Relaxed structures: Cmcm TiSi2(001) on R-3m PdCoO2(01-12)

3 cells of TiSi2(001) on 4 of PdCoO2(01-12), with [110] along [20-2-1]; the film is strained by +1.6% and −4.6% in the plane and +0.8% along its normal. The learned potential PET-MAD placed the film on the substrate, for up to three pairs of terminations. DFT then relaxed up to 6 Å on each side of the interface, with the rest of the substrate held and the rest of the film rigid, and the same atoms of each slab alone.

The interface (20 Co, 40 O, 20 Pd, 42 Si and 21 Ti atoms), relaxed in r2SCAN+rVV10:
143
Lattice="2.817 6.133 0 -8.4511 6.133 0 0 0 36" pbc="T T F"
O -1.408 2.368 6.52
O -7.042 8.501 6.52
O -4.225 8.501 6.52
O -1.408 8.501 6.52
Co -2.816 3.41 7.063
Co 0.001 3.41 7.063
Pd -7.04 6.617 7.09
Pd -4.223 6.617 7.09
Pd -1.406 6.617 7.09
Pd 1.411 6.617 7.09
Co -5.633 9.543 7.063
Co -2.816 9.543 7.063
O -4.224 4.635 7.506
O -1.407 4.635 7.506
O 1.41 4.635 7.506
O -4.224 10.768 7.506
O -2.816 3.045 8.865
O 0.001 3.045 8.865
O -5.633 9.178 8.865
O -2.816 9.178 8.865
Pd 0.001 1.116 9.397
Co -4.226 4.186 9.368
Co -1.409 4.186 9.368
Co 1.408 4.186 9.368
Pd -5.633 7.249 9.397
Pd -2.816 7.249 9.397
Pd 0.001 7.249 9.397
Co -4.226 10.319 9.368
O -5.633 5.323 9.906
O -2.816 5.323 9.906
O 0.001 5.323 9.906
O -5.633 11.457 9.906
O -4.224 3.7 11.202
O -1.407 3.7 11.202
O 1.41 3.7 11.202
O -4.224 9.833 11.202
Pd -1.409 1.773 11.73
Co -5.634 4.839 11.73
Co -2.817 4.839 11.73
Co 0 4.839 11.73
Pd -7.042 7.906 11.73
Pd -4.225 7.906 11.73
Pd -1.408 7.906 11.73
Co -5.634 10.972 11.73
O -7.039 5.984 12.25
O -4.223 5.982 12.268
O -1.407 5.982 12.262
O 1.409 5.983 12.258
O 0.009 4.343 13.549
O -5.62 10.479 13.541
O -5.624 4.341 13.551
O -2.81 4.339 13.552
Pd 0.005 2.402 14.038
Pd -5.62 8.525 14.03
Pd -2.801 2.4 14.065
Co -7.03 5.503 14.076
Co -4.216 5.48 14.101
Co -1.404 5.483 14.091
Co 1.429 5.487 14.082
Pd -2.792 8.53 14.058
O 0.016 0.501 14.612
O -5.614 6.63 14.628
O -2.803 6.616 14.634
O 0.017 6.619 14.619
O -4.222 4.933 15.929
O -1.418 4.946 15.897
O 1.473 4.944 15.902
O -4.22 11.117 15.864
Pd -4.238 9.173 16.315
Pd -1.37 3.021 16.431
Pd -7.014 9.144 16.375
Pd -1.373 9.083 16.445
Co -5.632 5.999 16.537
Co 0.041 5.989 16.481
Co -5.604 12.166 16.541
Co -2.83 6.061 16.551
O -1.329 7.117 17.005
O -4.215 7.285 17.036
O -1.378 1.083 17.084
O -6.989 7.22 17.094
Si -0.651 3.736 18.567
Si -6.445 4.789 18.591
Si -3.478 5.483 18.705
Si 1.827 6.824 18.717
Si -6.542 7.755 18.663
Ti -3.72 8.286 18.701
Ti -6.396 10.415 18.687
Si -3.811 2.932 18.802
Ti -0.948 6.36 18.781
Si 0.415 7.839 20.417
Si -5.139 11.899 20.403
Ti 0.26 2.209 20.494
Si 0.235 4.833 20.478
Ti -5.353 6.304 20.502
Si -2.667 6.857 20.489
Si -5.433 8.942 20.473
Si -2.451 9.871 20.509
Ti -2.482 4.232 20.605
Si 1.852 6.824 22.249
Si -0.741 3.655 22.311
Si -3.61 5.697 22.313
Ti -0.825 6.317 22.285
Si -6.411 7.764 22.286
Ti -3.651 8.37 22.299
Si -0.978 8.864 22.3
Ti -6.449 10.405 22.306
Si -3.808 10.939 22.288
Ti 0.259 2.191 24.094
Ti -2.558 4.236 24.094
Si 0.236 4.847 24.094
Ti -5.375 6.28 24.094
Si -2.581 6.892 24.094
Si 0.427 7.822 24.092
Si -5.398 8.936 24.094
Si -2.39 9.866 24.092
Si -5.207 11.91 24.092
Ti -0.807 6.329 25.845
Ti -3.624 8.374 25.845
Ti -6.441 10.418 25.845
Si -0.794 3.65 25.861
Si -3.611 5.694 25.861
Si 1.832 6.832 25.86
Si -6.428 7.739 25.861
Si -0.985 8.876 25.86
Si -3.802 10.921 25.86
Ti 0.284 2.197 27.633
Ti -2.533 4.241 27.633
Si 0.232 4.84 27.646
Ti -5.35 6.285 27.633
Si -2.585 6.884 27.646
Si -5.402 8.928 27.646
Si 0.409 7.828 27.682
Si -2.408 9.872 27.682
Si -5.225 11.917 27.682
Si -1.006 0.758 29.418
Si -3.823 2.802 29.418
Si -6.64 4.846 29.418
Ti -0.81 6.311 29.377
Ti -3.627 8.356 29.377
Ti -6.444 10.4 29.377
Si -0.615 3.708 29.555
Si -3.432 5.752 29.555
Si -6.249 7.796 29.555

The strained slab of Cmcm TiSi2(001) alone (42 Si and 21 Ti atoms), relaxed in r2SCAN+rVV10:
63
Lattice="2.817 6.133 0 -8.4511 6.133 0 0 0 24" pbc="T T F"
Si -0.571 3.69 6.517
Si -3.389 5.734 6.516
Si -6.205 7.779 6.517
Si -0.94 0.726 6.614
Si -3.757 2.77 6.614
Si -6.574 4.814 6.614
Ti -0.754 6.285 6.682
Ti -3.571 8.329 6.682
Ti -6.388 10.373 6.682
Si 0.484 7.813 8.341
Si -2.333 9.858 8.341
Si -5.15 11.902 8.341
Ti 0.367 2.185 8.409
Ti -2.45 4.23 8.409
Si 0.289 4.82 8.406
Ti -5.267 6.274 8.409
Si -2.528 6.864 8.406
Si -5.345 8.908 8.406
Si -0.909 0.683 10.19
Si -3.726 2.727 10.19
Si -0.705 3.631 10.206
Si -6.543 4.772 10.19
Si -3.522 5.676 10.206
Ti -0.753 6.297 10.216
Si -6.339 7.72 10.206
Ti -3.57 8.342 10.216
Ti -6.387 10.386 10.216
Ti 0.328 2.168 12.005
Ti -2.489 4.213 12.005
Si 0.305 4.824 12.004
Ti -5.306 6.257 12.005
Si -2.512 6.869 12.004
Si 0.496 7.798 12.002
Si -5.329 8.913 12.004
Si -2.321 9.843 12.002
Si -5.138 11.887 12.002
Si -0.917 0.676 13.77
Si -3.734 2.72 13.77
Si -0.725 3.627 13.771
Si -6.551 4.765 13.77
Si -3.542 5.671 13.771
Ti -0.738 6.306 13.756
Si -6.359 7.715 13.771
Ti -3.555 8.351 13.756
Ti -6.372 10.395 13.756
Ti 0.352 2.173 15.544
Ti -2.465 4.218 15.544
Ti -5.282 6.262 15.544
Si 0.301 4.816 15.556
Si -2.516 6.861 15.556
Si 0.477 7.805 15.592
Si -5.333 8.905 15.556
Si -2.339 9.849 15.592
Si -5.156 11.893 15.592
Si -0.937 0.735 17.329
Si -3.754 2.779 17.329
Si -6.571 4.823 17.329
Ti -0.741 6.288 17.287
Ti -3.558 8.332 17.287
Ti -6.375 10.377 17.287
Si -0.546 3.684 17.465
Si -3.363 5.729 17.465
Si -6.18 7.773 17.465
